Relaxed structures: amorphous SiO2/HfO2 with an oxide layer of 75% Pm and 25% Ga

Each slab has the added oxide between SiO2 below and HfO2 above. Learned potentials melted, quenched and relaxed it. DFT then relaxed only its middle, for up to 12 steps.

A slab (Ga2Hf24O108Pm6Si24), relaxed in r2SCAN:
164
Lattice="10.5 0 0 0 10.5 0 0 0 29" pbc="T T F"
O 4.412 6.795 5.129
O 7.144 5.593 5.23
O 6.762 8.245 5.268
O 9.366 8.758 5.277
O 7.743 0.365 5.463
O 1.712 7.989 5.459
Si 6.051 6.814 5.644
O 9.973 4.476 5.711
O 1.966 5.513 5.665
Si 2.872 6.86 5.849
Si 7.913 9.271 5.857
O 7.751 3.126 6.008
Si 8.308 4.665 6.033
O 5.55 1.588 6.138
Si 0.274 8.526 6.097
Si 7.18 1.645 6.338
Si 0.908 4.649 6.57
O 0.64 10.018 6.588
O 3.124 0.401 6.689
O 1.903 3.441 7.093
Si 4.538 0.977 7.256
O 5.881 6.712 7.255
O 10.245 7.582 7.296
O 8.402 5.485 7.431
O 3.268 7.054 7.427
O 7.734 9.245 7.506
Si 1.796 0.036 7.559
O 4.245 4.676 7.631
O 7.498 1.3 7.916
O 0.429 5.288 8.003
Si 4.544 6.226 8.014
Si 3.195 3.532 8.105
Si 9.655 6.299 8.081
O 5.365 10.351 8.107
O 4.045 2.17 8.214
O 1.057 1.199 8.453
Si 6.973 10.341 8.464
O 2.264 9.379 8.604
O 2.777 4.067 9.598
O 9.279 6.687 9.572
O 4.478 6.152 9.658
O 9.94 10.34 9.921
Si 0.507 1.109 9.975
O 7.316 9.986 9.987
Si 2.547 9.642 10.191
Si 3.722 4.985 10.565
O 1.858 0.535 10.711
O 10.362 2.386 10.653
O 4.101 9.63 10.659
Si 8.695 9.908 10.841
Si 9.399 6.88 11.143
O 1.795 8.553 11.164
O 4.719 4.008 11.345
O 8.959 8.408 11.47
O 6.871 2.663 11.701
O 2.849 5.719 11.736
O 0.309 6.358 11.724
O 4.525 1.355 11.922
O 8.395 5.819 11.873
O 8.589 0.461 12.067
Si 4.489 10.249 12.139
Si 5.348 2.742 12.168
Pm 8.897 3.003 12.216
Si 1.591 6.076 12.653
Si 1.846 8.951 12.741
O 5.744 9.692 12.926
O 3.162 9.819 13.09
Si 7.912 6.014 13.43
O 0.531 9.658 13.354
O 6.427 6.598 13.472
O 1.838 7.466 13.519
Ga 9.443 0.148 13.612
O 1.246 4.839 13.697
O 5.186 3.035 13.757
O 9.89 1.857 14.119
O 8.007 4.511 14.072
O 8.908 6.888 14.399
O 2.334 2.361 14.536
Pm 6.617 8.7 14.73
Si 2.004 3.947 14.879
O 8.643 9.682 14.885
Pm 5.456 5.08 14.975
Ga 0.776 1.665 15.309
O 3.312 4.629 15.413
Pm 0.012 8.502 15.41
Pm 4.558 1.78 15.573
O 0.773 3.569 16
Pm 9.34 5.081 15.974
O 0.99 0.06 16.096
O 6.074 6.944 16.146
O 5.745 10.425 16.088
O 6.136 3.285 16.236
O 0.48 6.569 16.324
O 2.415 1.742 17.806
O 7.59 5.209 17.753
O 7.422 8.638 17.84
O 10.149 8.761 17.853
O 5.188 1.685 18.034
O 10.295 1.713 17.966
O 4.969 5.178 18.008
O 2.129 8.604 17.96
O 4.868 8.585 18.046
O 10.189 4.966 18.119
O 2.2 5.133 18.062
Hf 6.226 6.936 18.138
Hf 6.078 10.204 18.066
Hf 6.187 3.585 18.181
Hf 1.085 10.417 18.179
Hf 1.146 3.389 18.345
Hf 1.05 6.844 18.27
O 7.78 0.169 19.193
O 7.829 3.244 19.349
Hf 8.838 8.705 19.365
Hf 3.712 1.655 19.5
Hf 8.82 5.172 19.514
Hf 3.549 8.627 19.543
Hf 9.078 1.652 19.553
Hf 3.624 5.182 19.553
O 7.751 6.92 19.635
O 2.51 10.461 19.659
O 2.539 3.349 19.811
O 2.482 6.895 19.814
O 10.237 6.927 19.87
O 5.028 10.381 19.931
O 10.283 10.378 19.919
O 5.05 3.43 19.962
O 10.343 3.361 20.01
O 5.012 6.881 19.963
O 3.88 1.65 21.634
O 9.134 1.648 21.61
O 3.879 5.149 21.633
O 9.133 5.147 21.61
O 3.879 8.648 21.634
O 9.132 8.648 21.61
O 1.162 1.642 21.819
O 6.407 1.651 21.818
O 1.161 5.144 21.817
O 6.406 5.148 21.818
O 1.162 8.644 21.82
O 6.404 8.649 21.82
Hf 0.047 3.393 22.095
Hf 5.292 3.399 22.116
Hf 0.047 6.894 22.095
Hf 5.292 6.898 22.116
Hf 0.048 10.393 22.098
Hf 5.292 10.4 22.115
Hf 2.627 1.642 23.217
Hf 7.884 1.648 23.198
Hf 2.626 5.143 23.215
Hf 7.884 5.147 23.198
Hf 2.627 8.643 23.217
Hf 7.883 8.647 23.198
O 1.479 3.393 23.633
O 3.923 3.397 23.591
O 6.738 3.4 23.634
O 9.178 3.395 23.566
O 1.479 6.892 23.633
O 3.923 6.894 23.59
O 6.737 6.898 23.632
O 9.176 6.898 23.565
O 1.479 10.393 23.638
O 3.922 10.397 23.59
O 6.736 10.401 23.633
O 9.175 10.398 23.566

A slab (Ga2Hf24O108Pm6Si24), relaxed in r2SCAN:
164
Lattice="10.5 0 0 0 10.5 0 0 0 29" pbc="T T F"
O 4.008 6.889 5.354
O 0.987 2.714 5.491
O 1.86 5.415 5.48
O 1.375 8.033 5.537
O 0.278 0.039 5.684
O 5.607 4.732 5.724
O 6.736 7.254 5.738
O 9.162 8.438 5.891
Si 5.41 6.345 6.048
Si 2.464 6.873 5.95
O 5.872 1.86 6.074
Si 0.933 4.253 6.113
O 9.908 4.815 6.218
Si 0.179 8.973 6.19
Si 1.073 1.298 6.343
O 6.916 9.828 6.337
Si 6.163 3.413 6.541
Si 7.649 8.38 6.529
O 2.594 0.757 6.564
O 7.766 3.491 6.559
Si 6.219 0.589 7.071
Si 8.824 4.387 7.359
O 1.383 4.031 7.642
O 5.21 6.527 7.646
O 2.664 7.051 7.57
O 4.829 0.07 7.767
O 0.377 8.959 7.789
O 0.527 1.597 7.873
Si 3.307 0.58 8.019
O 5.564 3.476 8.042
O 8.032 5.595 8.039
O 7.77 8.082 8.139
O 7.292 1.156 8.184
Si 3.836 6.4 8.497
O 3.392 2.081 8.642
Si 0.557 3.048 8.621
O 9.531 3.603 8.599
O 3.46 4.846 8.62
Si 4.21 3.451 8.905
O 2.446 10.055 8.981
Si 7.898 6.802 9.09
Si 0.745 9.629 9.179
Si 8.211 0.631 9.531
O 9.749 10.412 9.467
O 4.046 7.193 9.875
O 9.212 6.814 10.035
O 1.224 3.041 10.073
O 6.665 6.768 10.115
O 0.879 8.41 10.258
O 8.467 1.967 10.405
O 7.194 10.193 10.412
O 4.606 3.518 10.498
O 0.992 5.653 10.579
Si 0.154 7.053 10.764
Si 5.298 7.146 10.908
Si 1.02 4.154 11.271
O 7.053 4.323 11.413
O 4.839 0.619 11.604
Si 6.073 10.115 11.609
O 9.944 3.791 11.702
Si 5.501 4.26 11.682
O 5.527 8.545 11.653
Si 9.139 2.339 11.821
O 5.015 5.886 11.908
O 10.255 1.215 12.139
O 10.323 7.156 12.328
O 2.086 3.932 12.409
Pm 8.555 5.534 12.567
Pm 3.395 1.976 12.757
O 8.138 2.393 13.078
O 4.946 3.646 13.064
O 6.781 10.153 13.102
O 1.542 10.236 13.153
Si 0.336 0.698 13.581
O 3.588 7.748 13.605
Pm 1.406 8.09 13.817
Ga 7.732 0.938 14.056
O 7.517 6.368 14.264
O 9.455 10.454 14.315
O 0.914 1.908 14.444
Pm 4.108 5.656 14.376
O 9.844 4.755 14.501
Pm 5.07 9.11 14.584
O 4.184 0.93 14.711
O 3.363 3.419 15.305
O 2.005 6.238 15.366
O 9.925 7.552 15.454
O 6.941 0.953 15.648
Ga 8.954 9.092 15.593
Hf 8.684 5.766 15.692
O 5.194 7.105 15.725
Pm 0.993 3.696 15.829
Si 3.834 1.978 15.879
O 1.526 9.173 15.91
O 7.155 8.915 16.029
O 7.6 4.152 16.247
O 2.654 1.428 16.848
Hf 1.234 7.264 16.894
O 5.004 2.091 17.108
O 10.432 5.52 17.182
O 4.785 9.312 17.197
O 9.73 9.671 17.179
O 0.028 1.965 17.318
Hf 1.158 0.103 17.415
Hf 6.423 0.157 17.381
Hf 6.117 7.43 17.429
Hf 6.539 3.569 17.721
O 5.476 5.375 17.653
O 8.006 6.633 17.709
O 2.646 6.474 18.03
O 7.506 1.637 18.241
O 1.795 8.809 18.311
O 2.762 3.742 18.47
O 7.225 9.157 18.566
Hf 3.662 2.044 18.899
Hf 9.341 2.214 18.885
Hf 3.898 5.335 18.913
Hf 9.354 5.498 18.891
O 8.017 3.986 18.973
Hf 9.117 9.035 18.964
Hf 3.675 9.21 18.951
O 2.443 0.462 19.122
O 5.045 0.346 19.305
O 4.949 7.445 19.277
O 10.135 0.297 19.392
O 10.167 7.349 19.367
O 5.154 3.585 19.45
O 10.456 3.848 19.455
O 9.14 2.073 21.048
O 9.143 5.575 21.045
O 9.139 9.084 21.045
O 3.889 2.07 21.059
O 3.889 5.569 21.059
O 3.886 9.077 21.06
O 1.172 5.571 21.247
O 6.417 5.574 21.245
O 6.415 9.074 21.246
O 1.171 2.074 21.251
O 6.417 2.071 21.253
O 1.169 9.075 21.252
Hf 0.055 0.326 21.533
Hf 5.301 0.323 21.542
Hf 0.057 3.822 21.53
Hf 5.304 3.822 21.539
Hf 0.059 7.323 21.528
Hf 5.303 7.323 21.54
Hf 2.641 2.071 22.645
Hf 7.895 2.072 22.636
Hf 2.64 5.569 22.643
Hf 7.894 5.574 22.63
Hf 2.639 9.072 22.646
Hf 7.892 9.074 22.631
O 3.937 0.322 23.021
O 9.189 0.326 23.008
O 3.938 3.818 23.015
O 9.188 3.824 23.001
O 3.938 7.321 23.015
O 9.19 7.326 22.998
O 1.493 0.324 23.066
O 6.747 0.321 23.064
O 1.493 3.823 23.066
O 6.748 3.826 23.061
O 1.496 7.32 23.061
O 6.749 7.325 23.059

A slab (Ga2Hf24O108Pm6Si24), relaxed in r2SCAN:
164
Lattice="10.5 0 0 0 10.5 0 0 0 29" pbc="T T F"
O 7.545 0.778 5.072
O 10.329 0.141 5.189
O 1.851 8.677 5.3
O 4.796 1.503 5.416
O 2.401 5.958 5.518
O 2.276 0.732 5.566
O 6.737 3.185 5.584
Si 8.825 0.057 5.801
Si 6.364 1.635 5.829
O 4.416 7.71 5.801
O 8.548 8.969 5.796
Si 1.202 10.078 5.894
O 6.147 5.694 5.996
Si 2.773 7.508 5.954
O 2.776 3.269 6.076
Si 3.366 1.736 6.183
O 0.393 4.509 6.532
Si 2.027 4.667 6.486
Si 6.69 4.343 6.697
O 9.346 6.672 6.737
Si 5.548 6.995 6.758
Si 8.456 7.984 7.062
O 8.212 4.478 7.24
O 8.913 0.657 7.333
Si 9.656 5.201 7.348
O 6.854 7.806 7.27
O 6.475 1.238 7.412
O 0.888 9.844 7.484
O 2.497 7.604 7.553
O 3.584 1.217 7.699
O 5.593 3.934 7.839
O 2.55 5.073 7.974
O 4.798 6.534 8.118
Si 7.773 1.135 8.395
O 9.142 8.653 8.366
Si 3.217 6.475 8.464
Si 0.05 9.358 8.786
O 10.115 5.268 8.895
O 7.651 2.59 9.086
Si 4.036 0.936 9.239
O 5.045 10.118 9.202
Si 6.12 3.246 9.265
O 0.932 8.289 9.563
O 7.669 0.096 9.724
O 10.209 0.133 9.724
O 5.042 2.145 9.69
O 3.01 6.748 10.053
O 6.095 4.288 10.424
Si 6.143 9.935 10.389
O 3.049 0.857 10.475
Si 9.874 5.29 10.504
O 6.558 8.437 10.578
Si 1.599 7.417 10.711
Pm 5.928 6.387 10.844
Si 9.078 0.09 10.889
O 8.371 5.746 10.918
O 10.167 3.802 11.071
O 0.585 6.237 11.113
O 8.866 1.522 11.541
O 5.87 0.285 11.7
O 9.244 9.314 11.792
O 2.099 8.371 11.888
Si 9.574 2.819 12.226
Pm 4.181 1.447 12.44
Ga 7.968 5.316 12.789
O 0.362 2.218 13
O 6.168 5.834 12.975
O 8.502 3.623 13.112
O 2.043 0.211 13.361
O 8.876 6.708 13.389
Si 2.022 9.026 13.38
Hf 9.25 8.536 13.748
O 4.704 3.231 14.024
O 3.344 8.476 14.104
O 0.692 8.552 14.106
O 8.088 10.071 14.109
Si 1.024 1.309 14.155
O 4.843 0.243 14.436
Pm 4.857 5.358 14.783
O 2.04 2.347 14.938
Ga 6.601 10.478 14.873
O 0.025 0.642 15.172
O 6.174 8.635 15.614
O 8.78 7.751 15.783
Pm 4.319 2.024 15.892
O 0.173 4.089 15.938
Hf 4.122 8.92 15.865
Si 1.572 3.392 16.221
O 2.952 4.318 16.199
O 6.601 6.046 16.167
Si 7.255 7.551 16.242
O 3.794 6.965 16.31
O 6.536 1.079 16.363
O 3.114 0.024 16.469
Pm 10.073 0.725 17.341
Pm 9.995 5.89 17.274
O 1.655 2.281 17.481
Hf 3.086 5.737 17.89
O 7.269 7.679 17.863
O 4.947 4.398 17.957
O 4.829 9.562 18.067
O 8.234 10.117 18.137
O 4.632 1.678 18.214
O 1.288 4.752 18.168
O 8.204 4.823 18.203
Hf 6.445 0.52 18.294
O 1.877 7.264 18.338
O 1.172 10.017 18.299
Hf 2.988 0.39 18.506
Hf 6.412 5.83 18.534
O 4.54 6.726 18.909
O 9.902 2.301 19.007
O 9.83 7.431 19.073
O 6.834 2.128 19.377
Hf 1.218 3.309 19.544
Hf 4.704 3.204 19.613
Hf 1.012 8.516 19.616
Hf 8.279 8.593 19.595
Hf 8.396 3.451 19.676
O 2.792 1.938 19.842
Hf 4.984 8.409 19.772
O 3.103 4.511 19.984
O 6.422 4.511 20.147
O 6.691 7.239 20.097
O 3.066 9.483 20.068
O 6.477 9.847 20.104
O 10.082 4.497 20.235
O 9.927 9.713 20.226
O 1.262 3.335 21.794
O 4.763 3.334 21.791
O 8.266 3.337 21.789
O 1.255 8.586 21.787
O 4.764 8.585 21.787
O 8.275 8.586 21.787
O 1.263 0.613 21.981
O 4.764 0.61 21.982
O 8.266 0.613 21.978
O 1.261 5.861 21.983
O 4.762 5.859 21.983
O 8.263 5.862 21.978
Hf 3.01 4.745 22.276
Hf 6.513 4.746 22.273
Hf 10.011 4.744 22.274
Hf 3.011 9.999 22.27
Hf 6.516 9.998 22.268
Hf 10.014 9.994 22.272
Hf 1.262 2.079 23.376
Hf 4.764 2.082 23.373
Hf 8.266 2.08 23.372
Hf 1.26 7.333 23.371
Hf 4.763 7.332 23.37
Hf 8.265 7.332 23.369
O 3.013 3.375 23.749
O 6.515 3.374 23.744
O 10.009 3.372 23.748
O 3.009 8.625 23.738
O 6.516 8.625 23.738
O 10.014 8.624 23.749
O 3.013 0.933 23.797
O 6.515 0.933 23.796
O 10.013 0.929 23.799
O 3.011 6.186 23.798
O 6.513 6.184 23.797
O 10.01 6.18 23.799

A slab (Ga2Hf24O108Pm6Si24), relaxed in r2SCAN:
164
Lattice="10.5 0 0 0 10.5 0 0 0 29" pbc="T T F"
O 3.939 5.173 5.283
O 6.318 6.711 5.26
O 8.316 8.392 5.439
O 1.421 1.264 5.514
O 9.181 1.003 5.58
O 1.202 4.577 5.579
O 3.978 0.631 5.715
O 5.67 9.144 5.747
O 0.269 9.429 5.715
O 8.992 4.563 5.777
O 10.44 6.802 5.786
O 6.534 1.057 5.939
Si 5.37 5.598 5.952
Si 6.825 8.054 6.022
Si 0.126 0.5 6.098
O 6.305 4.277 6.108
Si 9.786 8.22 6.145
Si 2.709 4.539 6.171
Si 10.389 5.257 6.259
Si 5.329 0.082 6.389
Si 2.78 1.459 6.383
O 3.137 3.019 6.468
Si 7.97 1.132 6.662
Si 7.769 4.099 6.767
O 8.038 2.604 7.297
O 4.993 6.322 7.353
O 2.613 5.385 7.555
O 0.086 0.824 7.71
O 7.034 8.044 7.651
O 9.595 8.329 7.761
O 8.042 10.459 7.774
O 2.591 0.856 7.884
O 10.423 5.112 7.894
O 5.168 0.045 8.012
O 7.86 4.992 8.116
Si 8.206 8.943 8.339
Si 3.793 6.082 8.396
Si 1.27 0.757 8.811
Si 9.235 4.966 8.986
O 3.23 7.423 9.034
O 4.266 4.982 9.512
Si 5.079 0.421 9.593
O 9.38 3.506 9.633
O 1.075 9.918 9.637
O 1.181 2.083 9.753
O 5.501 2.016 9.866
O 8.326 8.666 9.925
O 9.452 6.201 10.019
O 3.644 0.191 10.332
Pm 1.57 7.905 10.339
O 6.209 10.117 10.476
O 8.412 1.106 10.721
Si 8.87 2.656 10.875
Si 8.768 7.429 10.931
Ga 3.559 4.689 11.118
Si 1.177 2.485 11.314
Si 5.988 2.662 11.258
O 7.467 3.457 11.285
Si 7.275 0.222 11.552
O 2.09 3.746 11.593
O 7.545 6.818 11.725
Si 2.938 0.096 11.828
O 3.224 6.374 11.845
O 10.024 8.001 11.795
O 10.128 2.676 11.898
O 5.016 3.734 11.96
O 1.617 1.121 12.111
O 2.121 9.225 12.06
O 6.396 1.452 12.31
O 7.948 9.864 12.716
O 3.98 0.536 12.918
Pm 6.834 5.165 12.998
Pm 10.488 9.786 13.146
Si 3.412 6.611 13.441
O 3.847 8.167 13.801
O 4.671 5.7 13.97
O 2.071 6.116 14.215
Pm 4.965 1.712 14.521
O 8.816 4.77 14.537
O 7.144 6.86 14.623
O 1.367 8.748 14.643
O 6.388 3.689 14.878
Si 2.948 8.957 14.927
Pm 7.404 9.177 14.918
Si 8.394 6.113 15.286
O 9.407 10.264 15.275
Ga 5.021 4.723 15.489
O 9.617 7.168 15.479
O 5.895 0.074 15.591
O 3.331 10.38 15.55
O 3.784 3.376 15.81
Hf 1.245 6.819 15.843
O 3.086 7.834 16.125
Pm 9.032 3.501 16.643
O 7.95 5.731 16.862
O 8.037 1.508 17.058
O 0.152 1.829 17.187
O 0.05 5.466 17.205
O 2.509 5.721 17.173
Hf 9.435 0.13 17.251
O 5.173 5.327 17.297
O 0.486 8.355 17.292
O 8.245 8.803 17.293
Hf 4.505 10.435 17.286
O 5.459 1.821 17.407
O 5.529 8.567 17.386
Hf 9.31 7.114 17.744
Hf 4.023 3.2 17.799
Hf 3.962 7.137 17.874
O 3.019 1.406 17.993
O 3.213 9.177 18.303
O 7.772 3.63 18.604
Hf 6.91 1.73 18.832
Hf 1.246 1.952 18.86
Hf 1.323 5.291 18.863
Hf 6.642 5.287 18.851
Hf 6.839 8.839 18.924
O 2.511 3.657 18.995
Hf 1.469 8.701 18.995
O 8.06 0.04 19.077
O 7.84 6.976 19.137
O 0.379 0.017 19.175
O 5.489 0.014 19.262
O 2.565 6.951 19.314
O 0.066 3.584 19.364
O 5.335 3.607 19.37
O 0.031 7.025 19.404
O 5.329 6.969 19.4
O 1.264 1.778 21.019
O 6.515 1.779 21.021
O 1.265 5.288 21.017
O 6.515 5.284 21.02
O 1.266 8.786 21.018
O 6.515 8.785 21.02
O 3.987 1.789 21.214
O 9.237 1.79 21.214
O 3.988 5.288 21.215
O 9.236 5.288 21.213
O 3.987 8.787 21.213
O 9.239 8.787 21.214
Hf 5.103 0.038 21.503
Hf 10.353 0.038 21.502
Hf 5.102 3.538 21.507
Hf 10.35 3.54 21.503
Hf 5.102 7.039 21.504
Hf 10.353 7.038 21.502
Hf 2.517 1.785 22.603
Hf 7.767 1.786 22.605
Hf 2.516 5.287 22.603
Hf 7.767 5.287 22.605
Hf 2.517 8.786 22.603
Hf 7.769 8.786 22.604
O 1.223 0.038 22.975
O 3.664 0.037 23.027
O 6.475 0.038 22.976
O 8.915 0.037 23.027
O 1.224 3.539 22.973
O 3.664 3.537 23.031
O 6.474 3.537 22.978
O 8.915 3.539 23.03
O 1.223 7.039 22.975
O 3.664 7.037 23.028
O 6.474 7.041 22.977
O 8.916 7.036 23.029

A slab (Ga2Hf24O108Pm6Si24), relaxed in r2SCAN:
164
Lattice="10.5 0 0 0 10.5 0 0 0 29" pbc="T T F"
O 1.486 5.811 5.033
O 1.448 0.438 5.327
O 2.027 2.975 5.289
O 0.643 8.482 5.39
O 9.312 0.175 5.708
O 3.98 1.221 5.705
Si 1.259 4.335 5.747
O 10.128 4.132 5.786
O 6.756 0.891 5.87
Si 1.515 7.2 5.942
Si 0.287 9.986 5.949
Si 2.407 1.551 6.023
O 5.111 9.277 5.951
O 3.102 7.544 6.156
Si 5.26 0.381 6.275
Si 8.188 0.898 6.682
Si 4.492 8.036 6.834
O 8.543 2.497 7.009
Si 9.067 4.085 7.042
O 7.865 5.227 6.963
O 5.612 6.841 7.03
O 1.867 4.511 7.25
O 0.76 6.857 7.349
O 0.387 9.993 7.572
O 2.063 1.444 7.653
Si 6.961 6.324 7.828
O 5.217 0.581 7.876
O 8.077 10.421 8.027
Si 0.943 5.465 8.17
O 10.018 4.666 8.293
O 7.754 7.709 8.261
O 4.125 8.691 8.291
Si 0.948 0.635 8.574
O 10.237 1.656 8.977
Si 7.75 9.162 8.976
Si 4.861 9.972 8.984
O 6.534 5.505 9.174
O 8.09 3.351 9.476
O 1.628 5.766 9.568
O 6.261 9.342 9.605
O 1.614 10.477 9.851
Si 9.289 2.391 10.092
Si 7.093 4.385 10.212
O 4.216 0.093 10.311
O 8.759 9.172 10.256
O 1.929 8.216 10.668
O 8.338 1.257 10.816
O 5.845 3.626 10.926
Si 1.897 6.623 10.89
O 10.198 3.161 11.138
Si 1.372 9.684 11.303
O 7.931 5.164 11.351
Si 8.91 10.363 11.392
O 3.265 5.996 11.523
O 10.486 0.151 11.639
Si 4.088 0.33 11.915
O 0.673 6.267 11.918
O 4.216 1.947 12.183
O 2.552 10.357 12.292
Si 5.332 3.12 12.377
O 8.878 7.15 12.678
O 0.686 8.725 12.694
O 8.028 9.941 12.673
Pm 6.559 8.184 12.81
O 5.198 10.049 12.794
Si 8.277 5.586 12.86
Si 10.495 7.289 12.965
Pm 0.631 3.086 13.081
Si 3.369 5.443 13.062
O 4.642 4.382 13.195
O 6.524 2.693 13.388
O 2.098 4.603 13.529
O 6.893 5.917 13.635
O 9.356 4.691 13.65
O 3.675 6.804 13.898
Pm 6.937 0.648 14.468
O 0.235 7.165 14.552
Pm 1.196 9.457 14.821
O 6.882 8.71 14.97
O 9.812 0.274 15.084
O 2.433 0.758 15.212
Pm 6.297 4.209 15.309
O 0.239 3.135 15.357
O 5.078 1.398 15.505
Ga 3.511 6.942 15.711
Pm 10.279 5.308 15.805
Si 3.605 1.391 16.087
O 7.826 2.238 16.06
O 8.004 5.673 16.118
O 5.226 6.288 16.125
Hf 9.851 1.726 16.338
O 2.942 8.634 16.285
O 2.15 5.844 16.355
Hf 6.935 7.3 16.353
O 3.178 2.889 16.603
O 0.884 1.122 17.736
O 9.307 3.612 17.747
O 6.118 3.915 17.721
O 0.696 8.148 17.675
O 3.517 0.686 17.755
O 8.5 8.017 17.812
O 5.961 8.347 17.85
O 6.318 0.74 17.987
O 8.86 0.722 18.052
Ga 2.255 5.97 18.134
Hf 7.462 2.482 18.194
Hf 2.303 9.245 18.177
Hf 2.355 2.51 18.365
Hf 7.484 9.654 18.507
O 3.119 4.485 18.808
O 3.155 7.43 18.809
O 0.6 5.839 18.913
Hf 9.971 7.77 19.238
Hf 5.026 4.166 19.423
Hf 4.951 0.744 19.52
Hf 10.263 0.841 19.539
Hf 9.881 4.311 19.532
Hf 5 7.902 19.558
O 0.855 9.651 19.638
O 0.79 2.756 19.67
O 5.508 6.025 19.733
O 6.102 2.468 19.824
O 3.583 2.304 19.935
O 3.607 9.603 19.883
O 8.703 2.531 19.988
O 8.839 6.045 19.989
O 8.852 9.507 19.99
O 6.169 9.598 20.036
O 4.687 0.772 21.645
O 9.933 0.782 21.633
O 4.69 4.275 21.642
O 9.935 4.279 21.636
O 4.691 7.767 21.648
O 9.938 7.776 21.637
O 2.16 0.767 21.828
O 7.406 0.782 21.836
O 2.16 4.267 21.83
O 7.408 4.284 21.841
O 2.164 7.766 21.835
O 7.409 7.779 21.84
Hf 3.276 2.519 22.122
Hf 8.522 2.532 22.121
Hf 3.278 6.015 22.125
Hf 8.524 6.031 22.125
Hf 3.276 9.518 22.127
Hf 8.521 9.531 22.119
Hf 0.686 0.77 23.216
Hf 5.938 0.777 23.23
Hf 0.688 4.268 23.22
Hf 5.937 4.277 23.232
Hf 0.689 7.768 23.221
Hf 5.939 7.775 23.234
O 1.836 2.516 23.643
O 4.644 2.527 23.599
O 9.894 2.527 23.593
O 1.833 6.015 23.644
O 4.64 6.019 23.607
O 9.892 6.025 23.598
O 1.831 9.517 23.644
O 4.64 9.524 23.606
O 7.083 9.528 23.649
O 9.891 9.531 23.591
O 7.086 2.528 23.652
O 7.086 6.031 23.658

A slab (Ga2Hf24O108Pm6Si24), relaxed in r2SCAN:
164
Lattice="10.5 0 0 0 10.5 0 0 0 29" pbc="T T F"
O 3.78 10.468 5.045
O 1.109 0.936 5.123
O 9.047 0.356 5.334
O 6.567 9.819 5.303
O 8.426 7.992 5.462
Si 2.573 0.771 5.804
Si 8.095 9.594 5.835
Si 10.237 1.318 5.958
O 10.096 2.97 5.969
O 6.473 6.124 5.96
Si 5.128 10.182 5.969
O 3.135 2.263 6.143
O 8.878 5.301 6.207
Si 7.968 6.648 6.317
O 5.051 3.951 6.488
O 5.435 1.147 6.651
Si 4.541 2.48 6.939
Si 9.962 4.317 6.931
O 4.681 8.892 6.854
Si 5.628 5.337 7.111
O 0.673 5.413 7.21
O 2.347 10.496 7.24
O 8.275 9.634 7.448
O 10.433 0.871 7.513
O 2.32 7.533 7.629
O 4.578 6.407 7.719
O 7.896 7.128 7.887
Si 3.906 7.888 7.868
Si 0.96 6.769 8.104
O 10.276 7.886 8.092
Si 1.273 0.52 8.344
O 6.603 4.826 8.31
O 9.624 3.639 8.378
Si 8.754 8.41 8.4
O 4.354 2.448 8.545
O 1.85 1.87 9.011
O 2.513 4.293 9.277
Si 3.075 2.794 9.45
O 4.154 8.297 9.395
O 0.994 6.326 9.663
O 1.113 10.071 9.666
Si 6.788 5.168 9.918
O 8.355 8.809 9.896
Si 9.318 3.466 9.961
Si 1.422 4.92 10.308
O 8.8 2.02 10.394
O 8.212 4.59 10.361
O 6.763 6.718 10.451
O 0.211 3.925 10.668
O 5.586 4.417 10.71
O 3.646 2.63 10.945
Si 4.399 8.788 10.915
Si 7.341 8.12 11.016
O 6.033 9.213 10.971
O 3.426 10.099 11.023
Si 1.798 10.236 11.166
Pm 7.365 0.79 11.501
Si 4.913 3.326 11.683
O 2.185 5.197 11.683
O 1.547 1.203 11.819
O 4.096 7.838 12.146
O 5.917 2.245 12.281
O 1.195 9.188 12.254
O 8.13 8.348 12.366
O 4.198 4.032 12.994
Si 2.63 4.558 13.072
Si 1.85 1.575 13.384
O 8.099 0.326 13.537
O 1.746 3.262 13.558
Pm 9.821 9.308 13.693
Pm 2.66 8.087 13.865
O 3.271 1.172 14.013
O 8.78 5.426 14.035
O 2.669 5.83 14.03
O 8.323 2.743 14.151
O 0.63 0.973 14.267
O 0.501 7.679 14.636
Si 7.886 1.283 14.843
Si 8.041 4.224 14.789
Pm 4.768 2.637 14.993
O 6.441 4.497 15.023
Ga 9.874 6.315 15.284
O 6.39 1.252 15.352
O 0.685 5.05 15.702
Pm 0.257 2.731 15.847
Ga 2.405 5.723 15.919
O 8.956 0.904 16.004
Pm 6.139 6.487 16.045
O 3.503 7.372 15.981
O 8.477 7.368 16.043
O 3.5 4.21 16.124
O 8.791 4.059 16.225
O 2.1 2.294 17.712
O 7.327 5.839 17.837
O 7.399 9.399 17.825
O 4.648 2.315 17.852
O 2.229 5.892 17.857
O 4.785 5.999 17.869
O 4.659 9.438 17.929
O 9.912 9.385 17.923
O 2.172 9.473 17.852
O 7.457 2.41 17.978
O 9.969 2.45 17.953
O 9.877 5.93 18.033
Hf 8.57 0.609 18.132
Hf 8.664 7.712 18.136
Hf 3.383 4.036 18.18
Hf 3.371 7.747 18.155
Hf 3.347 0.611 18.328
Hf 8.582 4.155 18.29
Hf 6.045 2.379 19.427
Hf 0.774 5.912 19.441
Hf 0.748 9.394 19.419
Hf 6.05 9.382 19.417
Hf 0.768 2.377 19.474
Hf 6.021 5.909 19.486
O 1.893 4.101 19.578
O 7.17 7.632 19.605
O 1.902 7.657 19.593
O 7.133 0.617 19.658
O 1.922 0.664 19.741
O 7.128 4.169 19.742
O 9.859 0.66 19.833
O 4.614 4.143 19.828
O 4.611 0.665 19.905
O 9.886 4.126 19.913
O 4.609 7.654 19.867
O 9.899 7.684 19.892
O 0.513 2.401 21.561
O 5.766 2.401 21.566
O 0.517 5.897 21.559
O 5.766 5.902 21.567
O 0.515 9.398 21.56
O 5.769 9.398 21.565
O 3.241 2.403 21.762
O 8.487 2.402 21.754
O 3.239 5.904 21.761
O 8.489 5.904 21.753
O 3.238 9.405 21.762
O 8.491 9.402 21.755
Hf 9.604 0.653 22.042
Hf 9.603 4.152 22.04
Hf 9.605 7.653 22.041
Hf 4.355 0.653 22.054
Hf 4.355 4.155 22.051
Hf 4.353 7.655 22.053
Hf 1.768 2.402 23.147
Hf 7.02 2.4 23.148
Hf 1.767 5.9 23.147
Hf 7.022 5.903 23.148
Hf 1.766 9.401 23.148
Hf 7.023 9.399 23.148
O 0.474 0.652 23.515
O 5.729 0.651 23.523
O 0.474 4.153 23.515
O 5.727 4.155 23.523
O 0.473 7.652 23.515
O 5.727 7.657 23.523
O 2.914 0.653 23.578
O 8.17 0.651 23.57
O 2.915 4.153 23.575
O 8.168 4.153 23.567
O 2.913 7.653 23.576
O 8.17 7.651 23.571
